Relaxed structures: In0.9375Al0.0625As0.9375Sb0.0625/In0.4375Al0.5625As0.75Sb0.25 on GaSb(001)

Each layer is strained to the substrate's lattice, and an alloy is one quasirandom cell.

A superlattice of the two layers (Al15As41In33Sb7), relaxed in r2SCAN:
96
Lattice="8.6394 0 0 0 8.6394 0 0 0 35.5977" pbc="T T T"
In 4.337 4.277 0.749
In 8.625 4.36 0.695
In 8.59 8.633 0.841
In 4.369 0.059 0.873
As 2.151 4.323 2.231
As 2.165 0.015 2.32
As 6.491 4.348 2.271
As 6.476 0 2.421
In 2.173 2.2 3.806
In 6.465 2.222 3.836
In 2.187 6.457 3.804
In 6.454 6.443 3.873
As 0.007 2.174 5.29
As 0.018 6.479 5.317
As 4.312 2.275 5.388
As 4.303 6.377 5.415
In 0.004 0.026 6.799
In 4.316 0.011 6.823
In 0.007 4.307 6.805
Al 4.314 4.318 6.818
As 2.253 4.3 8.218
As 6.388 4.302 8.213
As 2.147 0.026 8.329
As 6.493 0.024 8.324
In 2.099 6.445 9.749
In 2.18 2.201 9.835
In 6.46 2.198 9.839
In 6.541 6.447 9.755
As 0.005 2.204 11.341
As 0.005 6.434 11.343
As 4.314 2.193 11.393
Sb 4.315 6.453 11.402
In 0.021 0.005 12.814
In 0.003 4.311 12.945
In 4.298 0.095 12.955
In 4.315 4.231 13.058
As 2.124 0.014 14.432
As 6.513 0.024 14.354
As 2.13 4.298 14.547
As 6.508 4.291 14.527
In 6.487 6.551 15.916
In 2.138 2.11 16.035
In 6.498 2.079 15.982
In 2.151 6.52 16.001
As 4.342 2.034 17.524
As 8.613 2.021 17.54
As 4.359 6.592 17.478
As 8.598 6.596 17.501
In 4.437 4.33 18.886
In 8.525 4.307 18.859
Al 4.347 8.612 18.926
Al 8.607 8.624 18.944
As 2.159 8.556 20.222
As 6.474 0.002 20.322
Sb 2.144 4.393 20.429
As 6.499 4.301 20.527
Al 6.555 6.527 21.713
Al 6.474 2.099 21.772
Al 2.065 6.643 21.779
In 2.181 2.009 21.854
As 8.615 6.609 23.128
As 8.515 2.034 23.182
Sb 4.326 6.494 23.201
As 4.456 2.129 23.261
Al 8.592 0.003 24.572
Al 4.36 0.086 24.643
Al 4.352 4.215 24.641
In 8.611 4.317 24.559
As 2.145 0.051 25.833
As 6.489 8.579 25.935
As 2.249 4.246 25.966
As 6.392 4.351 26.069
In 2.187 6.51 27.345
Al 6.457 6.521 27.302
In 2.167 2.095 27.536
In 6.471 2.079 27.525
Sb 8.528 6.579 28.923
As 8.626 2.038 29.04
Sb 4.439 6.6 28.979
As 4.333 2.035 29.095
Al 8.602 0.083 30.529
In 8.516 4.24 30.453
In 4.453 4.261 30.511
Al 4.358 0.073 30.594
As 2.131 8.605 31.837
As 6.511 0.061 31.965
Sb 2.137 4.4 32.026
As 6.515 4.285 32.155
Al 6.586 6.537 33.306
Al 6.501 2.126 33.448
Al 2.034 6.661 33.368
In 2.153 2.043 33.495
Sb 4.326 6.546 34.723
As 4.443 2.117 34.847
As 8.614 6.56 34.759
As 8.528 2.12 34.879
